Relaxed structures from a DFT study of CH3NHCH adsorbed on Al/Co-terminated CoAl(110)

They can include metastable forms and reference structures, such as a clean host or a free molecule. Learned potentials proposed many of the starting structures, and made any amorphous part.

A slab (Al32C2Co32H5N), relaxed in rev-vdW-DF2 with the first 32 atoms held:
72
Lattice="9.8332 0 0 -3.2777 9.2708 0 0 0 25" pbc="T T F"
Al 0 0 6
Co 2.458 0 6
Al 4.917 0 6
Co 7.375 0 6
Co -0.819 2.318 6
Al 1.639 2.318 6
Co 4.097 2.318 6
Al 6.555 2.318 6
Al -1.639 4.635 6
Co 0.819 4.635 6
Al 3.278 4.635 6
Co 5.736 4.635 6
Co -2.458 6.953 6
Al 0 6.953 6
Co 2.458 6.953 6
Al 4.917 6.953 6
Co 0.819 1.159 8.007
Al 3.278 1.159 8.007
Co 5.736 1.159 8.007
Al 8.194 1.159 8.007
Al 0 3.477 8.007
Co 2.458 3.477 8.007
Al 4.917 3.477 8.007
Co 7.375 3.477 8.007
Co -0.819 5.794 8.007
Al 1.639 5.794 8.007
Co 4.097 5.794 8.007
Al 6.555 5.794 8.007
Al -1.639 8.112 8.007
Co 0.819 8.112 8.007
Al 3.278 8.112 8.007
Co 5.736 8.112 8.007
Co 2.449 0.001 9.995
Al 4.9 0.011 10.011
Co -0.811 2.305 9.992
Al 1.641 2.318 10.02
Co 4.096 2.328 10.001
Al 6.555 2.321 10.001
Al -1.62 4.623 10.015
Co 0.832 4.635 9.999
Al 3.281 4.637 10.041
Co 5.729 4.643 10.003
Co 2.463 6.937 9.984
Al 0.001 6.954 10.001
Al 4.913 6.957 10.031
Co 7.354 6.964 10.017
Co 4.11 9.267 9.999
Al 6.553 9.261 10.061
Co 5.754 1.189 11.934
Co 7.369 3.436 11.931
Co -0.765 5.811 11.931
Co 0.787 8.095 11.932
Co 0.838 1.177 11.96
Co 2.455 3.463 11.958
Al 6.673 5.716 12.041
Al 3.171 8.158 11.986
Al 3.301 1.151 12.14
Al 8.203 1.153 12.092
Al -0.009 3.486 12.137
Al 4.917 3.499 12.137
Co 4.135 5.897 12.072
Al -1.624 8.117 12.113
Al 1.671 5.798 12.153
Co 5.733 8.007 12.159
C 5.192 6.537 13.515
H 5.875 5.91 14.137
N 5.177 7.849 14.089
H 4.238 8.231 14.259
H 7.077 7.779 14.991
C 6.076 8.167 15.215
H 6.134 9.258 15.325
H 5.699 7.712 16.145

A slab (Al32C2Co32H5N), relaxed in rev-vdW-DF2 with the first 32 atoms held:
72
Lattice="9.8332 0 0 -3.2777 9.2708 0 0 0 25" pbc="T T F"
Al 0 0 6
Co 2.458 0 6
Al 4.917 0 6
Co 7.375 0 6
Co -0.819 2.318 6
Al 1.639 2.318 6
Co 4.097 2.318 6
Al 6.555 2.318 6
Al -1.639 4.635 6
Co 0.819 4.635 6
Al 3.278 4.635 6
Co 5.736 4.635 6
Co -2.458 6.953 6
Al 0 6.953 6
Co 2.458 6.953 6
Al 4.917 6.953 6
Co 0.819 1.159 8.007
Al 3.278 1.159 8.007
Co 5.736 1.159 8.007
Al 8.194 1.159 8.007
Al 0 3.477 8.007
Co 2.458 3.477 8.007
Al 4.917 3.477 8.007
Co 7.375 3.477 8.007
Co -0.819 5.794 8.007
Al 1.639 5.794 8.007
Co 4.097 5.794 8.007
Al 6.555 5.794 8.007
Al -1.639 8.112 8.007
Co 0.819 8.112 8.007
Al 3.278 8.112 8.007
Co 5.736 8.112 8.007
Al 0 0.005 9.992
Al 4.914 0.001 10.023
Al 1.628 2.325 10.018
Co 4.104 2.319 9.989
Al 6.553 2.31 10.03
Co 9.006 2.321 9.999
Al -1.64 4.636 10.02
Co 0.814 4.643 9.998
Al 3.274 4.633 9.989
Co 5.741 4.624 9.998
Al 4.929 6.945 10.026
Co -2.446 6.953 9.998
Al 0.007 6.958 10.03
Co 2.468 6.969 10.022
Co -0.818 9.264 9.992
Co 4.084 9.256 10.025
Co 0.778 1.138 11.934
Co 2.465 3.525 11.932
Co 4.085 5.72 11.911
Co -0.823 5.802 11.949
Co 5.797 8.147 11.915
Co 5.646 1.078 12.041
Co 7.368 3.479 11.95
Co 0.87 8.221 12.043
Al 3.188 1.226 12.056
Al 8.156 1.166 12.117
Al 0.009 3.473 12.132
Al 1.62 5.829 12.117
Al 6.539 5.806 12.122
Al 4.923 3.433 12.161
Al -1.599 8.12 12.158
Al 3.394 8.013 12.272
C 1.785 9.18 13.502
N 2.912 8.442 14.177
H 4.401 0.314 14.294
H 3.569 9.123 14.582
H 1.841 6.731 14.768
C 2.512 7.476 15.216
H 3.406 6.971 15.607
H 1.976 7.984 16.034

A slab (Al32C2Co32H5N), relaxed in rev-vdW-DF2 with the first 32 atoms held:
72
Lattice="9.8332 0 0 -3.2777 9.2708 0 0 0 25" pbc="T T F"
Al 0 0 6
Co 2.458 0 6
Al 4.917 0 6
Co 7.375 0 6
Co -0.819 2.318 6
Al 1.639 2.318 6
Co 4.097 2.318 6
Al 6.555 2.318 6
Al -1.639 4.635 6
Co 0.819 4.635 6
Al 3.278 4.635 6
Co 5.736 4.635 6
Co -2.458 6.953 6
Al 0 6.953 6
Co 2.458 6.953 6
Al 4.917 6.953 6
Co 0.819 1.159 8.007
Al 3.278 1.159 8.007
Co 5.736 1.159 8.007
Al 8.194 1.159 8.007
Al 0 3.477 8.007
Co 2.458 3.477 8.007
Al 4.917 3.477 8.007
Co 7.375 3.477 8.007
Co -0.819 5.794 8.007
Al 1.639 5.794 8.007
Co 4.097 5.794 8.007
Al 6.555 5.794 8.007
Al -1.639 8.112 8.007
Co 0.819 8.112 8.007
Al 3.278 8.112 8.007
Co 5.736 8.112 8.007
Al 4.919 0.003 10.03
Co 7.364 0.006 10.006
Al 9.822 0.008 10.015
Co -0.822 2.331 10.003
Al 1.648 2.311 10.008
Co 4.107 2.309 10.006
Al 6.56 2.325 10.034
Al -1.639 4.635 10
Co 0.81 4.639 10.011
Al 3.289 4.628 10.015
Co 5.749 4.638 10.003
Co -2.452 6.945 10.011
Al -0.007 6.943 9.994
Co 2.441 6.958 10.006
Al 4.907 6.96 10.008
Co -0.809 9.256 10.006
Co 0.822 1.176 11.934
Co 2.478 3.443 11.938
Co 4.112 5.803 11.934
Co 5.697 8.121 11.938
Co 5.739 1.163 11.965
Co 7.427 3.552 11.978
Co 0.73 7.986 12.017
Al 3.275 1.123 12.139
Al 8.2 1.176 12.141
Al 0.055 3.464 12.114
Al 4.931 3.488 12.14
Al 1.721 5.726 12.116
Al 6.525 5.843 12.113
Co -0.776 5.856 12.069
Al 3.244 8.098 12.139
Al -1.731 8.167 12.114
H -1.606 4.683 12.969
C 0.007 6.967 13.356
N -0.012 6.945 14.689
H 1.243 8.585 14.923
H -0.549 6.207 15.149
C 0.644 7.919 15.557
H -0.101 8.515 16.106
H 1.299 7.407 16.277

A slab (Al32C2Co32H5N), relaxed in rev-vdW-DF2 with the first 32 atoms held:
72
Lattice="9.8332 0 0 -3.2777 9.2708 0 0 0 25" pbc="T T F"
Al 0 0 6
Co 2.458 0 6
Al 4.917 0 6
Co 7.375 0 6
Co -0.819 2.318 6
Al 1.639 2.318 6
Co 4.097 2.318 6
Al 6.555 2.318 6
Al -1.639 4.635 6
Co 0.819 4.635 6
Al 3.278 4.635 6
Co 5.736 4.635 6
Co -2.458 6.953 6
Al 0 6.953 6
Co 2.458 6.953 6
Al 4.917 6.953 6
Co 0.819 1.159 8.007
Al 3.278 1.159 8.007
Co 5.736 1.159 8.007
Al 8.194 1.159 8.007
Al 0 3.477 8.007
Co 2.458 3.477 8.007
Al 4.917 3.477 8.007
Co 7.375 3.477 8.007
Co -0.819 5.794 8.007
Al 1.639 5.794 8.007
Co 4.097 5.794 8.007
Al 6.555 5.794 8.007
Al -1.639 8.112 8.007
Co 0.819 8.112 8.007
Al 3.278 8.112 8.007
Co 5.736 8.112 8.007
Co 2.471 -0.001 9.999
Al 4.918 0.002 10.043
Co 7.367 0.009 10.006
Al 1.639 2.319 9.997
Co 4.102 2.302 9.988
Al 6.549 2.319 10.033
Co 8.991 2.331 10.016
Co 0.808 4.637 9.994
Al 3.262 4.646 10.011
Co 5.75 4.629 10.003
Co -2.45 6.94 9.992
Al 0.002 6.953 10.02
Co 2.456 6.965 9.998
Al 4.917 6.957 9.995
Al -3.258 9.258 10.013
Al 8.191 4.627 10.063
Co 0.877 1.182 11.927
Co 2.427 3.457 11.926
Co 4.114 5.831 11.924
Co 5.727 8.067 11.925
Al 8.322 1.079 12.031
Al 4.816 3.524 12.002
Co -0.799 5.813 11.964
Co 0.813 8.097 11.958
Co 5.764 1.261 12.083
Al 0.015 3.485 12.111
Al 1.664 5.785 12.136
Al 6.567 5.793 12.094
Al -1.652 8.124 12.138
Al 3.275 8.134 12.133
Al 3.305 1.162 12.152
Co 7.346 3.381 12.17
C 6.889 1.853 13.493
H 7.605 1.185 14.041
N 6.949 3.154 14.122
H 4.872 3.385 14.468
H 7.823 3.29 14.644
C 5.828 3.648 14.943
H 5.889 4.741 15.041
H 5.862 3.172 15.936

A slab (Al32C2Co32H5N), relaxed in rev-vdW-DF2 with the first 32 atoms held:
72
Lattice="9.8332 0 0 -3.2777 9.2708 0 0 0 25" pbc="T T F"
Al 0 0 6
Co 2.458 0 6
Al 4.917 0 6
Co 7.375 0 6
Co -0.819 2.318 6
Al 1.639 2.318 6
Co 4.097 2.318 6
Al 6.555 2.318 6
Al -1.639 4.635 6
Co 0.819 4.635 6
Al 3.278 4.635 6
Co 5.736 4.635 6
Co -2.458 6.953 6
Al 0 6.953 6
Co 2.458 6.953 6
Al 4.917 6.953 6
Co 0.819 1.159 8.007
Al 3.278 1.159 8.007
Co 5.736 1.159 8.007
Al 8.194 1.159 8.007
Al 0 3.477 8.007
Co 2.458 3.477 8.007
Al 4.917 3.477 8.007
Co 7.375 3.477 8.007
Co -0.819 5.794 8.007
Al 1.639 5.794 8.007
Co 4.097 5.794 8.007
Al 6.555 5.794 8.007
Al -1.639 8.112 8.007
Co 0.819 8.112 8.007
Al 3.278 8.112 8.007
Co 5.736 8.112 8.007
Al 0 0 10.015
Co 2.46 0.002 9.993
Al 4.922 0.008 10.007
Al 1.637 2.318 10.018
Co 4.095 2.319 9.995
Al 6.55 2.311 10.016
Co 9.011 2.318 9.996
Co 0.8 4.649 10.006
Al 3.278 4.636 10.015
Co 5.737 4.633 9.996
Al 8.192 4.632 10.043
Co -2.439 6.939 10.006
Al 0.002 6.957 10.042
Co 2.46 6.955 9.993
Al 4.917 6.952 10.018
Co 4.099 9.269 9.995
Co 0.815 1.158 11.947
Co 5.73 1.151 11.948
Co 7.351 3.443 11.937
Co 2.457 3.48 11.932
Co 4.097 5.79 11.947
Co 5.739 8.112 11.932
Co 0.851 8.158 11.928
Al 8.19 1.147 12.146
Al 0.006 3.467 12.105
Al 4.906 3.469 12.146
Co -0.818 5.797 12.107
Al 1.651 5.797 12.094
Al 6.543 5.797 12.105
Al -1.641 8.125 12.094
Al 3.272 1.169 12.152
Al 3.289 8.111 12.152
C -0.807 5.818 13.956
H 0.328 7.432 14.371
H -1.35 5.05 14.535
N -0.214 6.664 14.794
C -0.257 6.612 16.247
H -0.864 5.753 16.556
H 0.758 6.503 16.657
H -0.704 7.533 16.65
